Relaxed structures from a DFT study of a single Mo adatom on Au(100)

They can include metastable forms and reference structures, such as a clean host or a free molecule. Learned potentials proposed many of the starting structures, and made any amorphous part.

A clean slab (Au80), relaxed in r2SCAN+rVV10 with the first 32 atoms held:
80
Lattice="11.5985 0 0 0 11.5985 0 0 0 23.7" pbc="T T F"
Au 0 0 2
Au 2.9 0 2
Au 5.799 0 2
Au 8.699 0 2
Au 0 2.9 2
Au 2.9 2.9 2
Au 5.799 2.9 2
Au 8.699 2.9 2
Au 0 5.799 2
Au 2.9 5.799 2
Au 5.799 5.799 2
Au 8.699 5.799 2
Au 0 8.699 2
Au 2.9 8.699 2
Au 5.799 8.699 2
Au 8.699 8.699 2
Au 1.45 1.45 4.05
Au 4.349 1.45 4.05
Au 7.249 1.45 4.05
Au 10.149 1.45 4.05
Au 1.45 4.349 4.05
Au 4.349 4.349 4.05
Au 7.249 4.349 4.05
Au 10.149 4.349 4.05
Au 1.45 7.249 4.05
Au 4.349 7.249 4.05
Au 7.249 7.249 4.05
Au 10.149 7.249 4.05
Au 1.45 10.149 4.05
Au 4.349 10.149 4.05
Au 7.249 10.149 4.05
Au 10.149 10.149 4.05
Au 0 0 6.103
Au 2.9 0 6.103
Au 5.799 0 6.103
Au 8.699 0 6.103
Au 0 2.9 6.103
Au 2.9 2.9 6.103
Au 5.799 2.9 6.103
Au 8.699 2.9 6.103
Au 0 5.799 6.103
Au 2.9 5.799 6.103
Au 5.799 5.799 6.103
Au 8.699 5.799 6.103
Au 0 8.699 6.103
Au 2.9 8.699 6.103
Au 5.799 8.699 6.103
Au 8.699 8.699 6.103
Au 1.45 1.45 8.156
Au 4.349 1.45 8.156
Au 7.249 1.45 8.156
Au 10.149 1.45 8.156
Au 1.45 4.349 8.156
Au 4.349 4.349 8.156
Au 7.249 4.349 8.156
Au 10.149 4.349 8.156
Au 1.45 7.249 8.156
Au 4.349 7.249 8.156
Au 7.249 7.249 8.156
Au 10.149 7.249 8.156
Au 1.45 10.149 8.156
Au 4.349 10.149 8.156
Au 7.249 10.149 8.156
Au 10.149 10.149 8.156
Au 0 0 10.183
Au 2.9 0 10.183
Au 5.799 0 10.183
Au 8.699 0 10.183
Au 0 2.9 10.183
Au 2.9 2.9 10.183
Au 5.799 2.9 10.183
Au 8.699 2.9 10.183
Au 0 5.799 10.183
Au 2.9 5.799 10.183
Au 5.799 5.799 10.183
Au 8.699 5.799 10.183
Au 0 8.699 10.183
Au 2.9 8.699 10.183
Au 5.799 8.699 10.183
Au 8.699 8.699 10.183

A clean slab (Au80), relaxed in PBEsol with the first 32 atoms held:
80
Lattice="11.549 0 0 0 11.549 0 0 0 23.5988" pbc="T T F"
Au 0 0 1.991
Au 2.887 0 1.991
Au 5.774 0 1.991
Au 8.662 0 1.991
Au 0 2.887 1.991
Au 2.887 2.887 1.991
Au 5.774 2.887 1.991
Au 8.662 2.887 1.991
Au 0 5.774 1.991
Au 2.887 5.774 1.991
Au 5.774 5.774 1.991
Au 8.662 5.774 1.991
Au 0 8.662 1.991
Au 2.887 8.662 1.991
Au 5.774 8.662 1.991
Au 8.662 8.662 1.991
Au 1.444 1.444 4.033
Au 4.331 1.444 4.033
Au 7.218 1.444 4.033
Au 10.105 1.444 4.033
Au 1.444 4.331 4.033
Au 4.331 4.331 4.033
Au 7.218 4.331 4.033
Au 10.105 4.331 4.033
Au 1.444 7.218 4.033
Au 4.331 7.218 4.033
Au 7.218 7.218 4.033
Au 10.105 7.218 4.033
Au 1.444 10.105 4.033
Au 4.331 10.105 4.033
Au 7.218 10.105 4.033
Au 10.105 10.105 4.033
Au 0 0 6.073
Au 2.887 0 6.073
Au 5.774 0 6.073
Au 8.662 0 6.073
Au 0 2.887 6.073
Au 2.887 2.887 6.073
Au 5.774 2.887 6.073
Au 8.662 2.887 6.073
Au 0 5.774 6.073
Au 2.887 5.774 6.073
Au 5.774 5.774 6.073
Au 8.662 5.774 6.073
Au 0 8.662 6.073
Au 2.887 8.662 6.073
Au 5.774 8.662 6.073
Au 8.662 8.662 6.073
Au 1.444 1.444 8.115
Au 4.331 1.444 8.115
Au 7.218 1.444 8.115
Au 10.105 1.444 8.115
Au 1.444 4.331 8.115
Au 4.331 4.331 8.115
Au 7.218 4.331 8.115
Au 10.105 4.331 8.115
Au 1.444 7.218 8.115
Au 4.331 7.218 8.115
Au 7.218 7.218 8.115
Au 10.105 7.218 8.115
Au 1.444 10.105 8.115
Au 4.331 10.105 8.115
Au 7.218 10.105 8.115
Au 10.105 10.105 8.115
Au 0 0 10.122
Au 2.887 0 10.122
Au 5.774 0 10.122
Au 8.662 0 10.122
Au 0 2.887 10.122
Au 2.887 2.887 10.122
Au 5.774 2.887 10.122
Au 8.662 2.887 10.122
Au 0 5.774 10.122
Au 2.887 5.774 10.122
Au 5.774 5.774 10.122
Au 8.662 5.774 10.122
Au 0 8.662 10.122
Au 2.887 8.662 10.122
Au 5.774 8.662 10.122
Au 8.662 8.662 10.122

A clean slab (Au80), relaxed in RPBE with the first 32 atoms held:
80
Lattice="11.8743 0 0 0 11.8743 0 0 0 24.2636" pbc="T T F"
Au 0 0 2.048
Au 2.969 0 2.048
Au 5.937 0 2.048
Au 8.906 0 2.048
Au 0 2.969 2.048
Au 2.969 2.969 2.048
Au 5.937 2.969 2.048
Au 8.906 2.969 2.048
Au 0 5.937 2.048
Au 2.969 5.937 2.048
Au 5.937 5.937 2.048
Au 8.906 5.937 2.048
Au 0 8.906 2.048
Au 2.969 8.906 2.048
Au 5.937 8.906 2.048
Au 8.906 8.906 2.048
Au 1.484 1.484 4.147
Au 4.453 1.484 4.147
Au 7.421 1.484 4.147
Au 10.39 1.484 4.147
Au 1.484 4.453 4.147
Au 4.453 4.453 4.147
Au 7.421 4.453 4.147
Au 10.39 4.453 4.147
Au 1.484 7.421 4.147
Au 4.453 7.421 4.147
Au 7.421 7.421 4.147
Au 10.39 7.421 4.147
Au 1.484 10.39 4.147
Au 4.453 10.39 4.147
Au 7.421 10.39 4.147
Au 10.39 10.39 4.147
Au 0 0 6.245
Au 2.969 0 6.245
Au 5.937 0 6.245
Au 8.906 0 6.245
Au 0 2.969 6.245
Au 2.969 2.969 6.245
Au 5.937 2.969 6.245
Au 8.906 2.969 6.245
Au 0 5.937 6.245
Au 2.969 5.937 6.245
Au 5.937 5.937 6.245
Au 8.906 5.937 6.245
Au 0 8.906 6.245
Au 2.969 8.906 6.245
Au 5.937 8.906 6.245
Au 8.906 8.906 6.245
Au 1.484 1.484 8.344
Au 4.453 1.484 8.344
Au 7.421 1.484 8.344
Au 10.39 1.484 8.344
Au 1.484 4.453 8.344
Au 4.453 4.453 8.344
Au 7.421 4.453 8.344
Au 10.39 4.453 8.344
Au 1.484 7.421 8.344
Au 4.453 7.421 8.344
Au 7.421 7.421 8.344
Au 10.39 7.421 8.344
Au 1.484 10.39 8.344
Au 4.453 10.39 8.344
Au 7.421 10.39 8.344
Au 10.39 10.39 8.344
Au 0 0 10.415
Au 2.969 0 10.415
Au 5.937 0 10.415
Au 8.906 0 10.415
Au 0 2.969 10.415
Au 2.969 2.969 10.415
Au 5.937 2.969 10.415
Au 8.906 2.969 10.415
Au 0 5.937 10.415
Au 2.969 5.937 10.415
Au 5.937 5.937 10.415
Au 8.906 5.937 10.415
Au 0 8.906 10.415
Au 2.969 8.906 10.415
Au 5.937 8.906 10.415
Au 8.906 8.906 10.415
